Relaxed structures from a DFT study of Mo(C6H6)2 adsorbed on bare W(110)

They can include metastable forms and reference structures, such as a clean host or a free molecule. Learned potentials proposed many of the starting structures, and made any amorphous part.

A slab (C12H12MoW64), relaxed in r2SCAN+rVV10 with the first 32 atoms held:
89
Lattice="10.9511 0 0 -3.6504 10.3248 0 0 0 28" pbc="T T F"
W 0.913 1.291 5
W 3.65 1.291 5
W 6.388 1.291 5
W 9.126 1.291 5
W 0 3.872 5
W 2.738 3.872 5
W 5.476 3.872 5
W 8.213 3.872 5
W -0.913 6.453 5
W 1.825 6.453 5
W 4.563 6.453 5
W 7.301 6.453 5
W -1.825 9.034 5
W 0.913 9.034 5
W 3.65 9.034 5
W 6.388 9.034 5
W 0 0 7.235
W 2.738 0 7.235
W 5.476 0 7.235
W 8.213 0 7.235
W -0.913 2.581 7.235
W 1.825 2.581 7.235
W 4.563 2.581 7.235
W 7.301 2.581 7.235
W -1.825 5.162 7.235
W 0.913 5.162 7.235
W 3.65 5.162 7.235
W 6.388 5.162 7.235
W -2.738 7.744 7.235
W 0 7.744 7.235
W 2.738 7.744 7.235
W 5.476 7.744 7.235
W 0.899 1.265 9.434
W 6.39 1.316 9.439
W 3.658 1.284 9.463
W 9.126 1.297 9.471
W 0.008 3.868 9.482
W 2.722 3.875 9.484
W 5.456 3.895 9.485
W 8.209 3.878 9.479
W -0.899 6.424 9.492
W 1.828 6.446 9.544
W 4.54 6.476 9.492
W 7.3 6.452 9.486
W -1.818 9.015 9.469
W 0.926 9.012 9.48
W 6.383 9.033 9.472
W 3.645 9.057 9.463
W 2.68 0.008 11.562
W 8.232 0.033 11.613
W 1.758 2.533 11.606
W 4.6 2.574 11.617
W 7.282 2.605 11.623
W 10.003 2.583 11.624
W 9.124 5.141 11.648
W -2.731 7.738 11.633
W 5.482 7.784 11.617
W 7.288 10.306 11.623
W 5.481 0.014 11.672
W 6.384 5.185 11.655
W 2.801 7.824 11.739
W 0.896 5.118 11.841
W 3.676 5.199 11.785
W 0.01 7.711 11.752
H -0.577 8.81 13.268
C 3.602 3.628 13.422
H 5.091 0.153 13.497
C 2.11 3.556 13.507
C 1.651 9.223 13.587
H 1.763 2.477 13.669
H 4.131 2.656 13.655
C 0.404 8.469 13.854
C 4.278 4.796 13.981
Mo 1.765 6.757 14.02
H 5.345 4.673 14.161
H 3.695 9.256 14.385
C 1.424 4.438 14.459
C 2.693 8.877 14.54
H 0.432 4.132 14.771
C 3.55 5.546 14.988
C 0.073 7.841 15.099
H -0.929 7.461 15.262
C 2.253 5.13 15.393
H 4.14 6.134 15.681
C 2.374 8.249 15.761
C 1.082 7.769 16.066
H 1.887 5.35 16.385
H 3.175 8.068 16.468
H 0.902 7.276 17.012

A slab (C12H12MoW64), relaxed in rev-vdW-DF2 with the first 32 atoms held:
89
Lattice="10.9873 0 0 -3.6624 10.3589 0 0 0 28.0924" pbc="T T F"
W 0.916 1.295 5.016
W 3.662 1.295 5.016
W 6.409 1.295 5.016
W 9.156 1.295 5.016
W 0 3.885 5.016
W 2.747 3.885 5.016
W 5.494 3.885 5.016
W 8.24 3.885 5.016
W -0.916 6.474 5.016
W 1.831 6.474 5.016
W 4.578 6.474 5.016
W 7.325 6.474 5.016
W -1.831 9.064 5.016
W 0.916 9.064 5.016
W 3.662 9.064 5.016
W 6.409 9.064 5.016
W 0 0 7.259
W 2.747 0 7.259
W 5.494 0 7.259
W 8.24 0 7.259
W -0.916 2.59 7.259
W 1.831 2.59 7.259
W 4.578 2.59 7.259
W 7.325 2.59 7.259
W -1.831 5.179 7.259
W 0.916 5.179 7.259
W 3.662 5.179 7.259
W 6.409 5.179 7.259
W -2.747 7.77 7.259
W 0 7.77 7.259
W 2.747 7.77 7.259
W 5.494 7.77 7.259
W 0.902 1.267 9.459
W 3.671 1.289 9.489
W 6.409 1.321 9.468
W 9.155 1.302 9.499
W 0.009 3.881 9.511
W 2.73 3.888 9.511
W 5.473 3.911 9.513
W 8.237 3.891 9.508
W -0.9 6.445 9.523
W 4.555 6.5 9.52
W 7.325 6.473 9.514
W -1.824 9.043 9.496
W 0.93 9.043 9.508
W 3.656 9.089 9.49
W 6.405 9.063 9.501
W 1.834 6.467 9.575
W 2.69 0.011 11.593
W 8.26 0.036 11.648
W 1.762 2.542 11.633
W 4.611 2.586 11.648
W 5.497 0.015 11.705
W 7.306 2.616 11.659
W 10.033 2.59 11.66
W 6.408 5.204 11.684
W 9.155 5.154 11.685
W -2.739 7.763 11.667
W 5.502 7.811 11.653
W 7.314 10.338 11.657
W 3.685 5.222 11.82
W 0.014 7.737 11.783
W 2.815 7.849 11.768
W 0.9 5.135 11.878
H -0.568 8.852 13.319
H 5.118 0.166 13.548
C 3.599 3.635 13.46
C 2.102 3.559 13.55
C 1.667 9.262 13.627
H 1.749 2.479 13.724
H 4.134 2.655 13.695
C 0.418 8.502 13.897
C 4.277 4.803 14.025
Mo 1.778 6.781 14.06
H 5.353 4.682 14.2
H 3.733 9.278 14.399
C 1.414 4.457 14.493
C 2.722 8.902 14.566
H 0.412 4.155 14.805
C 3.55 5.555 15.036
C 0.095 7.872 15.15
H -0.914 7.494 15.327
C 2.244 5.146 15.437
H 4.148 6.139 15.739
C 2.413 8.273 15.794
C 1.116 7.796 16.111
H 1.878 5.352 16.44
H 3.225 8.09 16.5
H 0.941 7.302 17.067

A slab (C12H12MoW64), relaxed in vdW-DF2 with the first 32 atoms held:
89
Lattice="11.2424 0 0 -3.7475 10.5994 0 0 0 28.7448" pbc="T T F"
W 0.937 1.325 5.133
W 3.747 1.325 5.133
W 6.558 1.325 5.133
W 9.369 1.325 5.133
W 0 3.975 5.133
W 2.811 3.975 5.133
W 5.622 3.975 5.133
W 8.431 3.975 5.133
W -0.937 6.625 5.133
W 1.873 6.625 5.133
W 4.684 6.625 5.133
W 7.495 6.625 5.133
W -1.874 9.274 5.133
W 0.937 9.274 5.133
W 3.747 9.274 5.133
W 6.558 9.274 5.133
W 0 0 7.428
W 2.811 0 7.428
W 5.622 0 7.428
W 8.431 0 7.428
W -0.937 2.65 7.428
W 1.873 2.65 7.428
W 4.684 2.65 7.428
W 7.495 2.65 7.428
W -1.874 5.299 7.428
W 0.937 5.299 7.428
W 3.747 5.299 7.428
W 6.558 5.299 7.428
W -2.811 7.95 7.428
W 0 7.95 7.428
W 2.811 7.95 7.428
W 5.622 7.95 7.428
W 0.942 1.318 9.731
W 3.748 1.324 9.725
W 6.553 1.331 9.732
W 9.369 1.325 9.737
W -0.016 3.954 9.702
W 2.802 3.974 9.73
W 5.61 3.982 9.731
W 8.423 3.978 9.734
W -0.936 6.617 9.734
W 1.874 6.625 9.727
W 4.684 6.632 9.733
W 7.495 6.625 9.729
W -1.862 9.267 9.732
W 0.945 9.275 9.733
W 3.763 9.294 9.703
W 6.567 9.271 9.734
W 5.612 0.026 11.947
W 8.434 0.003 11.933
W 1.883 2.624 11.942
W 10.304 2.647 11.933
W 4.676 2.67 11.947
W 7.491 2.654 11.952
W 0.91 5.261 11.972
W 3.726 5.313 12.039
W 6.537 5.301 11.956
W 9.34 5.3 11.951
W -2.788 7.947 11.955
W 0.022 7.934 12.038
W 5.65 7.948 11.95
W 2.838 7.985 11.973
W -3.743 10.596 11.951
W -0.928 10.579 11.95
Mo 1.871 6.624 13.901
H 4.44 2.553 15.148
H 2.194 1.501 15.232
C 2.925 1.278 16.001
C 4.194 1.868 15.953
C 0.789 7.587 16.04
H -0.02 8.303 16.003
H 1.363 4.206 16.132
H 3.728 5.004 16.119
C 1.573 5.267 16.122
C 2.917 5.719 16.105
H -0.51 5.852 16.078
C 0.514 6.199 16.098
C 3.19 7.109 16.114
H 4.215 7.454 16.108
C 2.133 8.04 16.078
H 2.341 9.102 16.051
C 5.151 1.558 16.927
H 6.135 2.01 16.881
C 2.61 0.379 17.028
H -2.118 10.517 17.061
C 3.565 0.07 18.005
C 4.836 0.658 17.954
H 5.576 0.415 18.707
H -0.424 9.973 18.799
